Relaxed point defects in KBi2CuS4 (Cmc21)

Each is one defect in a periodic cell, named by the atoms that it adds and removes. Nearby atoms may have rearranged, and its site needn't be the most stable one. Unless it was free, the lattice is the bulk crystal's, which may come from another functional.

One interstitial Bi atom (Bi21Cu10K10S40, charge +3), relaxed in r2SCAN:
81
Lattice="-10.0558 -6.9107 0 10.0558 -6.9107 0 0 0 14.3302" pbc="T T T"
S -8.066 -7.944 0.102
S -4 -7.944 0.105
S 0.009 -7.925 0.058
S 4.032 -7.933 0.066
S 8.055 -7.941 0.057
K -6.032 -5.376 0.094
Cu -6.033 -9.043 0.285
Cu -1.969 -9.039 0.307
Cu 2.023 -8.969 0.311
Cu 6.047 -8.999 0.302
Cu -0.022 -2.16 0.305
S -1.97 -10.69 1.988
S 2.006 -10.618 2.015
S -0.059 -3.792 1.997
S 4.006 -3.77 1.968
S -4.031 -3.709 2.013
Bi -3.949 -9.068 2.693
Bi 1.93 -2.162 2.689
Bi 0.013 -8.974 2.893
Bi 4.022 -8.984 2.888
Bi -2.027 -2.066 2.895
S -6.042 -7.131 3.671
S -1.974 -7.124 3.972
S 2.008 -7.135 3.978
S 6.028 -7.135 3.981
S -0.057 -0.207 3.972
Bi -1.941 -12.307 4.647
Bi 1.949 -12.031 4.628
Bi -0.079 -5.4 4.643
Bi 4.019 -5.39 4.639
Bi -3.974 -5.127 4.625
S 0.035 -10.296 5.297
S 4.019 -10.286 5.296
S -4.112 -10.151 5.308
S -2.053 -3.385 5.291
S 2.073 -3.255 5.304
Bi -6.054 -8.469 5.829
K -1.963 -8.468 7.207
K 2.024 -8.421 7.242
K 6.023 -8.414 7.238
S -8.002 -5.985 7.168
S -4.057 -5.978 7.162
S 0.018 -5.891 7.226
S 4.041 -5.881 7.224
S 8.044 -5.886 7.231
K -0.045 -1.562 7.207
Cu 2.035 -4.749 7.363
Cu 6.051 -4.711 7.358
Cu 0.048 -11.814 7.528
Cu -2.043 -4.886 7.499
Cu -6.038 -4.808 7.469
K -6.022 -7.817 8.908
S -3.996 -10.154 9.2
S 0.037 -10.19 9.203
S 4.025 -10.175 9.205
S -2.043 -3.283 9.194
S 2 -3.248 9.191
Bi -1.985 -11.807 10.129
Bi -0.027 -4.899 10.122
Bi 4.024 -4.896 10.098
Bi 2.025 -11.765 10.224
Bi -4.036 -4.849 10.216
S -0.006 -13.66 11.118
S -1.999 -6.758 11.096
S 2.025 -6.758 11.071
S 6.03 -6.759 11.07
S -6.037 -6.59 11.553
Bi 0.021 -8.599 11.785
Bi 4.028 -8.588 11.794
Bi -2.023 -1.688 11.788
Bi 1.973 -1.729 11.848
Bi -3.972 -8.643 11.852
S -2.008 -10.475 12.476
S 2.007 -10.448 12.516
S -0.001 -3.57 12.469
S 4.025 -3.556 12.465
S -4.013 -3.544 12.512
K 2.009 -5.446 14.231
K 6.035 -5.445 14.234
K 0.008 -12.334 14.259
K -2.012 -5.432 14.252

One interstitial Bi atom (Bi21Cu10K10S40, charge +2, atomic moments summing to 0.7 μB), relaxed in r2SCAN:
81
Lattice="-10.0558 -6.9107 0 10.0558 -6.9107 0 0 0 14.3302" pbc="T T T"
S 8.05 -7.943 0.04
S -8.065 -7.967 0.095
S -4.014 -7.975 0.126
S -0.015 -7.943 0.081
S 4.025 -7.947 0.066
K -6.049 -5.417 0.089
Cu -6.049 -9.07 0.306
Cu 2.008 -8.981 0.319
Cu 6.048 -9.005 0.293
Cu -0.03 -2.163 0.308
Cu -1.998 -9.062 0.352
S -1.965 -10.706 2.044
S 1.983 -10.602 2.042
S -0.038 -3.775 2.003
S 4.075 -3.776 2.005
S -4.033 -3.691 2.013
Bi 1.889 -2.08 2.746
Bi -3.985 -9.143 2.823
Bi -0.006 -8.959 2.933
Bi 4.015 -8.949 2.906
Bi -2.009 -2.01 2.901
S -6.206 -6.793 3.447
S 0.051 -0.278 3.899
S 6.052 -7.152 3.953
S 2.012 -7.121 3.972
S -1.959 -7.044 3.963
Bi 1.936 -12.019 4.625
Bi -0.046 -5.364 4.628
Bi -3.975 -5.064 4.555
Bi -1.947 -12.262 4.7
Bi 4.052 -5.344 4.661
S -3.886 -10.437 5.326
S 4.018 -10.261 5.302
S -0.05 -10.236 5.331
S -2.035 -3.344 5.278
S 2.245 -3.199 5.328
Bi -5.826 -8.305 5.532
S -4.06 -5.941 7.126
K -1.989 -8.433 7.235
K 2.007 -8.426 7.217
K 6.021 -8.443 7.205
S -8.037 -5.921 7.2
S 0.016 -5.876 7.218
S 4.023 -5.921 7.249
K 0.032 -1.579 7.156
S 8.076 -5.974 7.284
Cu 2.033 -4.753 7.361
Cu 0.014 -11.781 7.531
Cu -2.04 -4.861 7.466
Cu -6.043 -4.801 7.46
Cu 6.064 -4.847 7.453
K -6.081 -7.897 8.742
S -4.006 -10.18 9.209
S 0.008 -10.161 9.224
S 4.017 -10.165 9.203
S -2.044 -3.285 9.183
S 1.967 -3.285 9.217
Bi -2.005 -11.816 10.142
Bi -0.041 -4.918 10.132
Bi 4.011 -4.92 10.115
Bi 2 -11.769 10.179
Bi -4.043 -4.865 10.192
S -0.001 -13.667 11.137
S -2.03 -6.774 11.107
S 2.01 -6.768 11.094
S 6.025 -6.759 11.101
S -6.052 -6.642 11.448
Bi -0.004 -8.621 11.814
Bi 4.009 -8.608 11.799
Bi -2.022 -1.698 11.781
Bi 1.973 -1.746 11.845
Bi -4.001 -8.645 11.879
S -2.014 -10.488 12.502
S 2.001 -10.463 12.508
S -4.022 -3.564 12.504
S -0.022 -3.592 12.475
S 4.007 -3.588 12.478
K 0.009 -12.336 14.303
K -2.028 -5.449 14.286
K 2.005 -5.445 14.278
K 6.038 -5.44 14.28

S in place of one Bi atom (Bi19Cu10K10S41, charge +1), loosely relaxed in r2SCAN:
80
Lattice="-10.0558 -6.9107 0 10.0558 -6.9107 0 0 0 14.3302" pbc="T T T"
K -2.04 -5.343 0.015
K 2.035 -5.341 0.005
S -4.017 -7.978 0.114
S 4.016 -7.972 0.114
S -8.036 -7.919 0.103
S 8.033 -7.919 0.105
Cu -6.044 -9.012 0.393
Cu 6.043 -9.014 0.394
Cu -1.962 -8.8 0.387
Cu 1.961 -8.808 0.384
Cu -0.001 -2.053 0.398
S -1.625 -10.388 1.993
S 1.646 -10.4 1.999
S -0.002 -3.726 2.048
S -4.062 -3.71 2.081
S 4.044 -3.71 2.08
S 0.01 -9.612 2.905
Bi -2.006 -2.103 2.967
Bi 2.014 -2.107 2.964
Bi -4.068 -8.814 3.145
Bi 4.069 -8.821 3.138
S -5.982 -7.178 3.992
S 5.988 -7.175 3.989
S -2.099 -7.028 3.989
S 2.097 -7.038 4.017
S -0.008 -0.227 3.991
Bi -1.99 -12.175 4.706
Bi 1.988 -12.167 4.714
Bi 0.002 -5.294 4.654
Bi -3.948 -5.235 4.676
Bi 3.947 -5.237 4.681
S -1.989 -3.398 5.338
S 1.991 -3.397 5.336
S 3.903 -10.252 5.372
S -3.906 -10.247 5.377
S 0.005 -10.516 5.51
K -5.993 -8.473 7.183
K 6.001 -8.478 7.177
K -1.987 -8.396 7.193
K 1.989 -8.397 7.2
S -8.023 -5.96 7.226
S 8.031 -5.958 7.22
K 0.001 -1.576 7.166
S -4.021 -5.903 7.285
S 0.005 -5.886 7.264
S 4.037 -5.907 7.287
Cu 0.001 -11.757 7.466
Cu -6.036 -4.826 7.489
Cu 6.047 -4.816 7.472
Cu 2.033 -4.856 7.56
Cu -2.017 -4.844 7.557
S -0.001 -10.187 9.187
S -4.004 -10.133 9.218
S 4.009 -10.133 9.218
S -2.012 -3.191 9.229
S 2.014 -3.197 9.226
Bi -4.029 -4.865 10.117
Bi 4.023 -4.866 10.12
Bi -0.004 -4.835 10.144
Bi -2.019 -11.769 10.2
Bi 2.012 -11.77 10.194
S 0 -13.648 11.098
S -6.016 -6.723 11.137
S -2.013 -6.714 11.115
S 2.014 -6.714 11.109
S 6.017 -6.718 11.147
Bi -4.029 -8.59 11.812
Bi 4.029 -8.594 11.818
Bi 0.001 -8.506 11.786
Bi -2.018 -1.682 11.828
Bi 2.014 -1.682 11.826
S -2.013 -10.437 12.501
S 2.007 -10.443 12.499
S -4.026 -3.528 12.489
S -0.002 -3.522 12.508
S 4.024 -3.524 12.492
K 0.001 -12.376 14.184
S 0.001 -7.799 14.305
K -6 -5.415 14.271
K 5.998 -5.41 14.273
